Relaxed structures from a DFT study of the reaction Ge (adatom) + Si (top layer) → Ge (top layer) + Si (adatom) (an adatom's exchange into the top layer) on clean Si0.5Ge0.5(001)-2×1, strained to the lattice of Si (−2.0%)

They can include metastable forms and reference structures, such as a clean host or a free molecule. Learned potentials proposed many of the starting structures, and made any amorphous part.

A slab (Ge56H32Si57), relaxed in r2SCAN+rVV10 with the first 64 atoms held:
145
Lattice="15.3748 0 0 0 15.3748 0 0 0 22.5" pbc="T T F"
H 1.922 0.803 6.033
H 5.766 0.766 6
H 9.609 0.803 6.033
H 13.453 0.766 6
H 1.922 3.04 6.033
H 9.609 3.04 6.033
H 5.766 3.078 6
H 13.453 3.078 6
H 1.922 4.647 6.033
H 5.766 4.647 6.033
H 9.609 4.61 6
H 13.453 4.61 6
H 1.922 6.884 6.033
H 5.766 6.884 6.033
H 9.609 6.921 6
H 13.453 6.921 6
H 1.922 8.453 6
H 5.766 8.453 6
H 9.609 8.453 6
H 13.453 8.491 6.033
H 13.453 10.728 6.033
H 1.922 10.765 6
H 5.766 10.765 6
H 9.609 10.765 6
H 1.922 12.335 6.033
H 5.766 12.335 6.033
H 9.609 12.297 6
H 13.453 12.335 6.033
H 1.922 14.571 6.033
H 5.766 14.571 6.033
H 9.609 14.609 6
H 13.453 14.571 6.033
Si 1.922 1.922 7.018
Ge 5.766 1.922 7.018
Si 9.609 1.922 7.018
Ge 13.453 1.922 7.018
Si 1.922 5.766 7.018
Si 5.766 5.766 7.018
Ge 9.609 5.766 7.018
Ge 13.453 5.766 7.018
Ge 1.922 9.609 7.018
Ge 5.766 9.609 7.018
Ge 9.609 9.609 7.018
Si 13.453 9.609 7.018
Si 1.922 13.453 7.018
Si 5.766 13.453 7.018
Ge 9.609 13.453 7.018
Si 13.453 13.453 7.018
Si 0 1.922 8.424
Ge 3.844 1.922 8.424
Si 7.687 1.922 8.424
Ge 11.531 1.922 8.424
Ge 0 5.766 8.424
Si 3.844 5.766 8.424
Ge 7.687 5.766 8.424
Ge 11.531 5.766 8.424
Ge 0 9.609 8.424
Si 3.844 9.609 8.424
Si 7.687 9.609 8.424
Si 11.531 9.609 8.424
Ge 0 13.453 8.424
Ge 3.844 13.453 8.424
Si 7.687 13.453 8.424
Si 11.531 13.453 8.424
Si 15.341 0.018 9.794
Ge 7.659 3.82 9.838
Si 11.586 3.838 9.829
Ge 15.34 3.823 9.834
Si 3.886 3.872 9.783
Ge 3.837 7.689 9.825
Si 15.337 7.682 9.83
Ge 3.874 11.5 9.83
Si 7.708 11.534 9.778
Si 11.562 11.535 9.781
Si 15.36 11.534 9.821
Si 7.67 15.372 9.781
Ge 3.833 -0.001 9.865
Ge 7.671 7.71 9.867
Ge 11.524 7.72 9.858
Ge 11.555 15.346 9.852
Si 1.856 0.027 11.145
Ge 1.976 3.816 11.147
Si 1.868 7.716 11.139
Si 1.906 11.507 11.119
Si 9.636 11.553 11.102
Si 9.563 15.369 11.141
Ge 9.648 3.836 11.178
Si 9.6 7.72 11.232
Ge 5.792 0 11.297
Si 13.446 3.842 11.275
Ge 5.725 3.871 11.314
Ge 13.459 7.694 11.333
Ge 5.834 11.5 11.284
Ge 13.461 11.541 11.29
Si 13.496 15.343 11.255
Ge 5.738 7.685 11.362
Si 1.9 1.892 12.521
Si 9.497 1.876 12.515
Ge 1.91 5.793 12.536
Si 1.906 9.625 12.469
Si 9.62 9.679 12.499
Ge 1.916 13.446 12.487
Si 9.683 13.466 12.469
Si 13.495 1.903 12.568
Ge 9.599 5.781 12.615
Si 13.488 9.623 12.749
Si 13.502 13.483 12.725
Ge 5.677 1.924 12.775
Ge 13.458 5.717 12.806
Ge 5.77 9.621 12.839
Ge 5.756 13.431 12.763
Ge 5.791 5.767 12.861
Ge 11.477 1.912 13.802
Ge 0.009 1.853 14.034
Si 0.101 9.531 14.009
Si 3.675 9.691 14.037
Si 7.824 13.445 13.979
Si 3.666 1.996 14.071
Ge 7.683 2.125 14.149
Si 0.084 5.904 14.115
Si 7.839 9.559 14.087
Ge 11.473 9.693 14.051
Si 3.743 13.269 14.082
Ge 11.499 13.409 14.065
Si 0.064 13.562 14.062
Ge 3.757 5.627 14.213
Ge 7.813 5.751 14.245
Ge 11.481 5.609 14.28
Si 8.648 0.086 14.775
Si 0.928 3.877 14.841
Si 2.794 7.682 14.821
Si 8.821 11.526 14.834
Si 0.952 11.551 14.779
Si 10.514 7.683 14.87
Ge 2.852 15.307 14.878
Si 10.626 3.643 15.388
Ge 10.954 0.036 15.462
Si 0.566 7.752 15.527
Si 8.308 7.756 15.534
Ge 3.188 3.736 15.746
Ge 3.223 11.475 15.662
Ge 11.081 11.549 15.708
Ge 0.461 15.367 15.685
Ge 8.189 3.864 15.841
Ge 12.265 2.069 16.24

A slab (Ge56H32Si57), relaxed in r2SCAN+rVV10 with the first 64 atoms held:
145
Lattice="15.3748 0 0 0 15.3748 0 0 0 22.5" pbc="T T F"
H 1.922 0.803 6.033
H 5.766 0.766 6
H 9.609 0.803 6.033
H 13.453 0.766 6
H 1.922 3.04 6.033
H 9.609 3.04 6.033
H 5.766 3.078 6
H 13.453 3.078 6
H 1.922 4.647 6.033
H 5.766 4.647 6.033
H 9.609 4.61 6
H 13.453 4.61 6
H 1.922 6.884 6.033
H 5.766 6.884 6.033
H 9.609 6.921 6
H 13.453 6.921 6
H 1.922 8.453 6
H 5.766 8.453 6
H 9.609 8.453 6
H 13.453 8.491 6.033
H 13.453 10.728 6.033
H 1.922 10.765 6
H 5.766 10.765 6
H 9.609 10.765 6
H 1.922 12.335 6.033
H 5.766 12.335 6.033
H 9.609 12.297 6
H 13.453 12.335 6.033
H 1.922 14.571 6.033
H 5.766 14.571 6.033
H 9.609 14.609 6
H 13.453 14.571 6.033
Si 1.922 1.922 7.018
Ge 5.766 1.922 7.018
Si 9.609 1.922 7.018
Ge 13.453 1.922 7.018
Si 1.922 5.766 7.018
Si 5.766 5.766 7.018
Ge 9.609 5.766 7.018
Ge 13.453 5.766 7.018
Ge 1.922 9.609 7.018
Ge 5.766 9.609 7.018
Ge 9.609 9.609 7.018
Si 13.453 9.609 7.018
Si 1.922 13.453 7.018
Si 5.766 13.453 7.018
Ge 9.609 13.453 7.018
Si 13.453 13.453 7.018
Si 0 1.922 8.424
Ge 3.844 1.922 8.424
Si 7.687 1.922 8.424
Ge 11.531 1.922 8.424
Ge 0 5.766 8.424
Si 3.844 5.766 8.424
Ge 7.687 5.766 8.424
Ge 11.531 5.766 8.424
Ge 0 9.609 8.424
Si 3.844 9.609 8.424
Si 7.687 9.609 8.424
Si 11.531 9.609 8.424
Ge 0 13.453 8.424
Ge 3.844 13.453 8.424
Si 7.687 13.453 8.424
Si 11.531 13.453 8.424
Si 7.682 0.007 9.808
Si 15.312 0.033 9.822
Ge 7.646 3.813 9.834
Ge 15.341 3.805 9.831
Si 3.883 3.864 9.784
Si 11.584 3.851 9.83
Ge 3.829 7.687 9.814
Ge 7.657 7.719 9.841
Ge 11.545 7.717 9.836
Si 15.37 7.698 9.803
Ge 3.875 11.503 9.83
Si 7.711 11.52 9.781
Si 11.563 11.528 9.782
Si 15.36 11.531 9.822
Ge 11.542 15.343 9.871
Ge 3.841 15.373 9.877
Si 1.85 0.029 11.145
Ge 1.974 3.814 11.15
Si 1.876 7.716 11.142
Si 1.907 11.513 11.117
Si 9.64 11.52 11.107
Si 9.571 0.006 11.199
Ge 9.635 3.774 11.169
Si 9.599 7.744 11.165
Ge 5.797 0 11.329
Si 13.455 0.02 11.319
Ge 5.719 3.813 11.319
Si 13.449 3.797 11.268
Ge 5.733 7.683 11.334
Ge 13.504 7.754 11.271
Ge 5.834 11.529 11.284
Ge 13.461 11.547 11.294
Si 1.921 1.892 12.528
Ge 1.881 5.791 12.54
Ge 9.47 5.799 12.499
Si 1.915 9.629 12.464
Si 9.708 9.626 12.51
Ge 1.907 13.448 12.492
Si 9.605 13.415 12.47
Si 9.584 1.893 12.6
Ge 13.559 5.751 12.635
Si 13.411 1.94 12.719
Si 13.493 13.491 12.72
Ge 5.713 5.75 12.797
Ge 5.733 9.619 12.792
Si 13.494 9.632 12.764
Ge 5.795 13.427 12.811
Ge 5.752 1.906 12.851
Ge 11.481 5.763 13.836
Ge 0.033 1.864 14.035
Si 0.116 9.543 13.998
Si 7.819 9.596 13.992
Si 3.673 9.706 14.042
Ge 11.468 13.351 14.004
Si 3.691 2.002 14.08
Si 0.049 5.909 14.13
Ge 11.509 9.63 14.135
Si 3.745 13.283 14.076
Si 7.846 13.491 14.071
Si 0.051 13.572 14.073
Ge 7.814 1.914 14.184
Ge 11.47 2.114 14.171
Ge 7.678 5.536 14.229
Ge 3.729 5.63 14.21
Si 0.923 3.892 14.849
Si 8.661 7.585 14.794
Si 2.786 7.696 14.81
Si 8.824 11.524 14.826
Si 0.953 11.565 14.779
Ge 10.508 0.011 14.91
Ge 2.856 15.319 14.884
Si 10.634 4.041 15.39
Si 10.935 7.598 15.362
Si 0.555 7.763 15.521
Si 8.227 15.303 15.548
Ge 3.225 11.495 15.663
Ge 11.077 11.54 15.708
Ge 0.473 15.373 15.691
Ge 3.187 3.746 15.751
Ge 8.205 3.745 15.846
Ge 12.21 5.679 16.296

A slab (Ge56H32Si57), relaxed in r2SCAN+rVV10 with the first 64 atoms held:
145
Lattice="15.3748 0 0 0 15.3748 0 0 0 22.5" pbc="T T F"
H 1.922 0.803 6.033
H 5.766 0.766 6
H 9.609 0.803 6.033
H 13.453 0.766 6
H 1.922 3.04 6.033
H 9.609 3.04 6.033
H 5.766 3.078 6
H 13.453 3.078 6
H 1.922 4.647 6.033
H 5.766 4.647 6.033
H 9.609 4.61 6
H 13.453 4.61 6
H 1.922 6.884 6.033
H 5.766 6.884 6.033
H 9.609 6.921 6
H 13.453 6.921 6
H 1.922 8.453 6
H 5.766 8.453 6
H 9.609 8.453 6
H 13.453 8.491 6.033
H 13.453 10.728 6.033
H 1.922 10.765 6
H 5.766 10.765 6
H 9.609 10.765 6
H 1.922 12.335 6.033
H 5.766 12.335 6.033
H 9.609 12.297 6
H 13.453 12.335 6.033
H 1.922 14.571 6.033
H 5.766 14.571 6.033
H 9.609 14.609 6
H 13.453 14.571 6.033
Si 1.922 1.922 7.018
Ge 5.766 1.922 7.018
Si 9.609 1.922 7.018
Ge 13.453 1.922 7.018
Si 1.922 5.766 7.018
Si 5.766 5.766 7.018
Ge 9.609 5.766 7.018
Ge 13.453 5.766 7.018
Ge 1.922 9.609 7.018
Ge 5.766 9.609 7.018
Ge 9.609 9.609 7.018
Si 13.453 9.609 7.018
Si 1.922 13.453 7.018
Si 5.766 13.453 7.018
Ge 9.609 13.453 7.018
Si 13.453 13.453 7.018
Si 0 1.922 8.424
Ge 3.844 1.922 8.424
Si 7.687 1.922 8.424
Ge 11.531 1.922 8.424
Ge 0 5.766 8.424
Si 3.844 5.766 8.424
Ge 7.687 5.766 8.424
Ge 11.531 5.766 8.424
Ge 0 9.609 8.424
Si 3.844 9.609 8.424
Si 7.687 9.609 8.424
Si 11.531 9.609 8.424
Ge 0 13.453 8.424
Ge 3.844 13.453 8.424
Si 7.687 13.453 8.424
Si 11.531 13.453 8.424
Si 7.668 0.001 9.788
Si 15.326 0.027 9.826
Ge 7.678 3.817 9.834
Si 11.613 3.843 9.826
Si 3.888 3.877 9.806
Ge 3.833 7.685 9.814
Ge 7.656 7.71 9.842
Ge 11.509 7.709 9.83
Si 15.347 7.684 9.817
Ge 3.884 11.503 9.839
Si 7.701 11.531 9.762
Si 11.551 11.54 9.762
Si 15.372 11.534 9.814
Ge 3.821 -0.001 9.881
Ge 15.341 3.822 9.855
Ge 11.563 15.337 9.872
Si 1.875 7.747 11.134
Si 9.623 11.541 11.068
Si 1.911 11.561 11.125
Si 9.563 15.352 11.148
Si 1.844 0.024 11.181
Ge 1.976 3.845 11.193
Ge 9.678 3.805 11.158
Si 9.582 7.736 11.186
Ge 13.453 11.567 11.239
Ge 5.755 3.834 11.322
Si 13.449 3.802 11.314
Ge 5.735 7.696 11.336
Ge 13.45 7.672 11.271
Ge 5.853 11.532 11.287
Si 13.483 15.345 11.328
Ge 5.786 15.364 11.309
Si 1.983 9.663 12.441
Si 9.599 1.869 12.511
Ge 9.623 5.789 12.542
Si 9.62 9.673 12.462
Si 9.59 13.418 12.454
Si 1.915 1.908 12.552
Ge 1.885 5.864 12.586
Si 13.436 9.617 12.616
Ge 1.859 13.456 12.554
Si 13.44 1.895 12.7
Ge 5.712 1.909 12.816
Ge 13.458 5.729 12.772
Ge 5.773 5.761 12.816
Ge 5.815 9.624 12.799
Ge 5.779 13.44 12.807
Si 13.53 13.442 12.76
Si 0.068 9.6 13.771
Si 3.745 9.744 13.997
Ge 11.489 9.701 14.003
Ge 11.471 13.279 13.981
Ge 0.025 1.796 14.078
Ge 7.789 1.779 14.103
Si 3.681 1.962 14.099
Ge 11.46 2.028 14.054
Si 7.863 9.551 14.05
Si 3.742 13.248 14.081
Si 7.834 13.537 14.054
Ge 3.785 5.605 14.231
Ge 11.477 5.626 14.198
Si 0.034 5.854 14.16
Ge 7.789 5.931 14.188
Si 0.076 13.392 14.163
Si 2.951 7.719 14.759
Si 10.561 7.693 14.815
Si 8.741 11.549 14.814
Si 0.934 3.826 14.876
Ge 2.848 15.269 14.902
Ge 10.547 15.321 14.862
Ge 8.72 3.842 14.986
Si 0.835 11.388 15.226
Si 0.665 7.841 15.301
Si 8.361 7.815 15.597
Si 8.263 15.295 15.599
Si 11.027 3.778 15.683
Ge 3.277 11.451 15.675
Ge 11.031 11.502 15.694
Ge 0.475 15.285 15.708
Ge 3.2 3.722 15.751
Ge 14.715 9.733 16.191

A slab (Ge56H32Si57), relaxed in r2SCAN+rVV10 with the first 64 atoms held:
145
Lattice="15.3748 0 0 0 15.3748 0 0 0 22.5" pbc="T T F"
H 1.922 0.803 6.033
H 5.766 0.766 6
H 9.609 0.803 6.033
H 13.453 0.766 6
H 1.922 3.04 6.033
H 9.609 3.04 6.033
H 5.766 3.078 6
H 13.453 3.078 6
H 1.922 4.647 6.033
H 5.766 4.647 6.033
H 9.609 4.61 6
H 13.453 4.61 6
H 1.922 6.884 6.033
H 5.766 6.884 6.033
H 9.609 6.921 6
H 13.453 6.921 6
H 1.922 8.453 6
H 5.766 8.453 6
H 9.609 8.453 6
H 13.453 8.491 6.033
H 13.453 10.728 6.033
H 1.922 10.765 6
H 5.766 10.765 6
H 9.609 10.765 6
H 1.922 12.335 6.033
H 5.766 12.335 6.033
H 9.609 12.297 6
H 13.453 12.335 6.033
H 1.922 14.571 6.033
H 5.766 14.571 6.033
H 9.609 14.609 6
H 13.453 14.571 6.033
Si 1.922 1.922 7.018
Ge 5.766 1.922 7.018
Si 9.609 1.922 7.018
Ge 13.453 1.922 7.018
Si 1.922 5.766 7.018
Si 5.766 5.766 7.018
Ge 9.609 5.766 7.018
Ge 13.453 5.766 7.018
Ge 1.922 9.609 7.018
Ge 5.766 9.609 7.018
Ge 9.609 9.609 7.018
Si 13.453 9.609 7.018
Si 1.922 13.453 7.018
Si 5.766 13.453 7.018
Ge 9.609 13.453 7.018
Si 13.453 13.453 7.018
Si 0 1.922 8.424
Ge 3.844 1.922 8.424
Si 7.687 1.922 8.424
Ge 11.531 1.922 8.424
Ge 0 5.766 8.424
Si 3.844 5.766 8.424
Ge 7.687 5.766 8.424
Ge 11.531 5.766 8.424
Ge 0 9.609 8.424
Si 3.844 9.609 8.424
Si 7.687 9.609 8.424
Si 11.531 9.609 8.424
Ge 0 13.453 8.424
Ge 3.844 13.453 8.424
Si 7.687 13.453 8.424
Si 11.531 13.453 8.424
Si 15.319 0.029 9.814
Ge 7.685 3.827 9.849
Ge 15.336 3.813 9.842
Si 3.901 3.867 9.791
Si 11.601 3.853 9.841
Ge 3.806 7.679 9.8
Ge 7.658 7.712 9.842
Ge 11.537 7.713 9.843
Si 15.346 7.681 9.818
Ge 3.87 11.509 9.825
Si 7.697 11.532 9.765
Si 11.565 11.534 9.775
Si 15.372 11.535 9.81
Si 7.672 15.373 9.8
Ge 11.537 15.342 9.871
Ge 3.844 15.369 9.881
Si 1.851 0.026 11.146
Ge 1.982 3.808 11.143
Si 1.864 7.717 11.143
Si 1.908 11.512 11.118
Si 9.624 11.586 11.07
Ge 9.674 3.847 11.21
Si 9.594 7.761 11.177
Si 9.553 15.351 11.184
Ge 5.756 3.827 11.329
Si 13.449 3.812 11.309
Ge 5.709 7.664 11.297
Ge 13.477 7.7 11.309
Ge 5.824 11.55 11.268
Ge 13.479 11.553 11.262
Ge 5.801 15.335 11.339
Si 13.466 15.373 11.299
Si 9.669 9.704 12.427
Si 1.922 1.891 12.526
Si 9.596 1.886 12.534
Ge 1.913 5.785 12.526
Si 1.918 9.63 12.468
Ge 1.907 13.446 12.495
Si 9.56 13.42 12.512
Ge 9.596 5.872 12.614
Si 13.436 1.908 12.694
Ge 5.709 9.606 12.71
Si 13.527 9.631 12.702
Si 13.485 13.479 12.709
Ge 5.719 1.897 12.821
Ge 13.503 5.728 12.774
Ge 5.73 5.761 12.82
Ge 5.827 13.407 12.863
Si 7.802 9.603 13.825
Ge 0.037 1.851 14.045
Si 0.113 9.54 13.995
Si 3.697 9.698 14.028
Ge 11.508 9.732 13.963
Ge 11.472 13.251 13.993
Ge 7.783 1.73 14.13
Si 3.685 1.983 14.085
Ge 11.46 1.999 14.064
Si 0.105 5.902 14.12
Si 3.748 13.26 14.077
Si 0.044 13.559 14.063
Ge 3.74 5.628 14.217
Ge 11.53 5.595 14.225
Ge 7.715 5.886 14.246
Si 7.874 13.381 14.161
Si 0.953 3.874 14.848
Si 2.807 7.7 14.814
Si 10.69 7.693 14.773
Si 0.955 11.558 14.777
Ge 2.854 15.292 14.884
Ge 10.551 15.291 14.875
Ge 8.708 3.799 15.015
Si 8.611 11.398 15.257
Si 8.43 7.891 15.384
Si 0.578 7.763 15.516
Si 8.279 15.239 15.609
Si 11.018 3.753 15.681
Ge 3.233 11.472 15.661
Ge 11.053 11.465 15.701
Ge 0.473 15.354 15.689
Ge 3.21 3.732 15.753
Ge 7.099 9.788 16.246

A slab (Ge56H32Si57), relaxed in r2SCAN+rVV10 with the first 64 atoms held:
145
Lattice="15.3748 0 0 0 15.3748 0 0 0 22.5" pbc="T T F"
H 1.922 0.803 6.033
H 5.766 0.766 6
H 9.609 0.803 6.033
H 13.453 0.766 6
H 1.922 3.04 6.033
H 9.609 3.04 6.033
H 5.766 3.078 6
H 13.453 3.078 6
H 1.922 4.647 6.033
H 5.766 4.647 6.033
H 9.609 4.61 6
H 13.453 4.61 6
H 1.922 6.884 6.033
H 5.766 6.884 6.033
H 9.609 6.921 6
H 13.453 6.921 6
H 1.922 8.453 6
H 5.766 8.453 6
H 9.609 8.453 6
H 13.453 8.491 6.033
H 13.453 10.728 6.033
H 1.922 10.765 6
H 5.766 10.765 6
H 9.609 10.765 6
H 1.922 12.335 6.033
H 5.766 12.335 6.033
H 9.609 12.297 6
H 13.453 12.335 6.033
H 1.922 14.571 6.033
H 5.766 14.571 6.033
H 9.609 14.609 6
H 13.453 14.571 6.033
Si 1.922 1.922 7.018
Ge 5.766 1.922 7.018
Si 9.609 1.922 7.018
Ge 13.453 1.922 7.018
Si 1.922 5.766 7.018
Si 5.766 5.766 7.018
Ge 9.609 5.766 7.018
Ge 13.453 5.766 7.018
Ge 1.922 9.609 7.018
Ge 5.766 9.609 7.018
Ge 9.609 9.609 7.018
Si 13.453 9.609 7.018
Si 1.922 13.453 7.018
Si 5.766 13.453 7.018
Ge 9.609 13.453 7.018
Si 13.453 13.453 7.018
Si 0 1.922 8.424
Ge 3.844 1.922 8.424
Si 7.687 1.922 8.424
Ge 11.531 1.922 8.424
Ge 0 5.766 8.424
Si 3.844 5.766 8.424
Ge 7.687 5.766 8.424
Ge 11.531 5.766 8.424
Ge 0 9.609 8.424
Si 3.844 9.609 8.424
Si 7.687 9.609 8.424
Si 11.531 9.609 8.424
Ge 0 13.453 8.424
Ge 3.844 13.453 8.424
Si 7.687 13.453 8.424
Si 11.531 13.453 8.424
Si 15.322 0.03 9.825
Ge 7.689 3.816 9.832
Si 11.6 3.831 9.808
Si 3.903 3.869 9.795
Ge 3.836 7.695 9.809
Ge 7.657 7.713 9.843
Ge 11.511 7.727 9.829
Si 15.347 7.685 9.815
Si 7.695 11.53 9.764
Si 11.564 11.531 9.778
Si 15.367 11.529 9.821
Si 7.666 15.373 9.789
Ge 3.815 0.004 9.885
Ge 15.349 3.819 9.851
Ge 3.867 11.495 9.85
Ge 11.561 15.347 9.873
Si 1.878 7.735 11.126
Si 9.62 11.544 11.069
Si 9.561 15.359 11.148
Si 1.835 0.064 11.187
Ge 1.997 3.806 11.173
Ge 9.685 3.811 11.162
Si 9.584 7.735 11.186
Si 1.892 11.511 11.152
Si 13.482 0.017 11.33
Ge 5.769 3.822 11.311
Si 13.429 3.776 11.269
Ge 5.734 7.693 11.335
Ge 13.451 7.732 11.269
Ge 5.841 11.523 11.294
Ge 13.472 11.544 11.281
Ge 5.783 15.361 11.311
Si 9.586 13.423 12.45
Si 9.601 1.874 12.515
Ge 2.037 5.83 12.521
Si 1.875 9.606 12.505
Si 9.6 9.675 12.459
Ge 1.897 13.458 12.51
Si 1.88 1.926 12.602
Ge 13.423 5.731 12.636
Ge 9.667 5.796 12.552
Si 13.48 1.928 12.744
Si 13.47 9.62 12.736
Si 13.495 13.476 12.72
Ge 5.709 1.9 12.813
Ge 5.809 5.751 12.793
Ge 5.784 9.618 12.813
Ge 5.78 13.431 12.812
Si 0.069 5.756 13.846
Si 3.696 9.663 14.012
Ge 11.45 9.703 14.01
Ge 11.46 13.297 13.983
Ge 7.787 1.778 14.104
Si 3.686 1.963 14.099
Ge 11.47 2.044 14.052
Si 0.048 9.524 14.058
Si 7.845 9.537 14.058
Si 3.735 13.256 14.088
Si 7.835 13.536 14.057
Si 0.042 13.562 14.093
Ge 0.057 1.98 14.176
Ge 3.861 5.518 14.231
Ge 11.55 5.638 14.21
Ge 7.814 5.916 14.169
Si 2.975 7.6 14.769
Si 10.559 7.676 14.812
Si 0.941 11.549 14.812
Si 8.722 11.539 14.813
Ge 2.836 15.286 14.902
Ge 10.546 15.345 14.864
Ge 8.739 3.836 14.982
Si 0.834 3.999 15.31
Si 0.678 7.575 15.297
Si 8.354 7.792 15.594
Si 8.263 15.296 15.6
Si 11.052 3.789 15.681
Ge 3.222 11.441 15.652
Ge 11.004 11.515 15.695
Ge 0.47 15.369 15.709
Ge 3.257 3.702 15.784
Ge 14.731 5.704 16.249

A slab (Ge56H32Si57), relaxed in r2SCAN+rVV10 with the first 64 atoms held:
145
Lattice="15.3748 0 0 0 15.3748 0 0 0 22.5" pbc="T T F"
H 1.922 0.803 6.033
H 5.766 0.766 6
H 9.609 0.803 6.033
H 13.453 0.766 6
H 1.922 3.04 6.033
H 9.609 3.04 6.033
H 5.766 3.078 6
H 13.453 3.078 6
H 1.922 4.647 6.033
H 5.766 4.647 6.033
H 9.609 4.61 6
H 13.453 4.61 6
H 1.922 6.884 6.033
H 5.766 6.884 6.033
H 9.609 6.921 6
H 13.453 6.921 6
H 1.922 8.453 6
H 5.766 8.453 6
H 9.609 8.453 6
H 13.453 8.491 6.033
H 13.453 10.728 6.033
H 1.922 10.765 6
H 5.766 10.765 6
H 9.609 10.765 6
H 1.922 12.335 6.033
H 5.766 12.335 6.033
H 9.609 12.297 6
H 13.453 12.335 6.033
H 1.922 14.571 6.033
H 5.766 14.571 6.033
H 9.609 14.609 6
H 13.453 14.571 6.033
Si 1.922 1.922 7.018
Ge 5.766 1.922 7.018
Si 9.609 1.922 7.018
Ge 13.453 1.922 7.018
Si 1.922 5.766 7.018
Si 5.766 5.766 7.018
Ge 9.609 5.766 7.018
Ge 13.453 5.766 7.018
Ge 1.922 9.609 7.018
Ge 5.766 9.609 7.018
Ge 9.609 9.609 7.018
Si 13.453 9.609 7.018
Si 1.922 13.453 7.018
Si 5.766 13.453 7.018
Ge 9.609 13.453 7.018
Si 13.453 13.453 7.018
Si 0 1.922 8.424
Ge 3.844 1.922 8.424
Si 7.687 1.922 8.424
Ge 11.531 1.922 8.424
Ge 0 5.766 8.424
Si 3.844 5.766 8.424
Ge 7.687 5.766 8.424
Ge 11.531 5.766 8.424
Ge 0 9.609 8.424
Si 3.844 9.609 8.424
Si 7.687 9.609 8.424
Si 11.531 9.609 8.424
Ge 0 13.453 8.424
Ge 3.844 13.453 8.424
Si 7.687 13.453 8.424
Si 11.531 13.453 8.424
Si 7.674 0.001 9.781
Si 15.322 0.028 9.809
Ge 7.688 3.815 9.839
Si 11.622 3.846 9.822
Ge 15.346 3.819 9.837
Si 3.889 3.877 9.774
Ge 3.839 7.684 9.831
Si 15.341 7.687 9.825
Ge 3.881 11.501 9.839
Si 7.695 11.531 9.775
Si 11.549 11.537 9.788
Si 15.365 11.531 9.813
Ge 7.66 7.713 9.861
Ge 11.514 7.718 9.864
Ge 11.555 15.34 9.856
Ge 3.812 15.364 9.852
Si 1.848 0.029 11.149
Ge 1.988 3.817 11.144
Si 1.867 7.714 11.141
Si 1.904 11.507 11.117
Si 9.608 11.546 11.104
Si 9.567 15.363 11.146
Ge 9.696 3.843 11.163
Si 9.576 7.72 11.232
Si 13.474 0.006 11.292
Si 13.465 3.844 11.296
Ge 5.737 3.88 11.286
Ge 13.465 7.714 11.32
Ge 5.841 11.501 11.307
Ge 13.467 11.542 11.271
Ge 5.77 15.33 11.26
Ge 5.743 7.669 11.375
Si 1.951 1.897 12.523
Si 9.703 1.883 12.49
Ge 1.916 5.788 12.539
Si 1.9 9.625 12.468
Si 9.598 9.676 12.503
Ge 1.896 13.444 12.488
Si 9.555 13.453 12.478
Ge 9.586 5.775 12.608
Ge 5.66 1.903 12.674
Si 13.49 1.931 12.654
Si 13.478 9.639 12.745
Si 13.501 13.48 12.697
Ge 13.475 5.752 12.785
Ge 5.763 9.604 12.848
Ge 5.762 13.433 12.8
Ge 5.797 5.738 12.882
Ge 7.767 1.912 13.841
Ge 0.07 1.876 14.027
Ge 11.558 2.167 14.044
Si 0.094 9.543 14.003
Si 3.666 9.693 14.038
Ge 11.46 9.737 14.049
Ge 11.463 13.332 13.963
Si 3.724 1.996 14.08
Si 0.087 5.913 14.121
Si 7.824 9.504 14.101
Si 3.727 13.269 14.073
Si 7.787 13.509 14.094
Si 0.046 13.573 14.071
Ge 3.758 5.631 14.221
Ge 11.478 5.654 14.195
Ge 7.819 5.736 14.293
Ge 10.72 0.068 14.815
Si 0.968 3.901 14.847
Si 2.788 7.688 14.825
Si 10.554 7.709 14.849
Si 0.941 11.562 14.777
Si 8.71 11.508 14.858
Ge 2.875 15.317 14.877
Si 8.38 0.061 15.362
Ge 8.637 3.689 15.494
Si 0.56 7.764 15.524
Si 8.356 7.734 15.587
Ge 0.489 0.009 15.683
Si 11.105 3.823 15.723
Ge 3.212 11.481 15.662
Ge 11.002 11.569 15.704
Ge 3.233 3.736 15.752
Ge 7.051 1.939 16.311
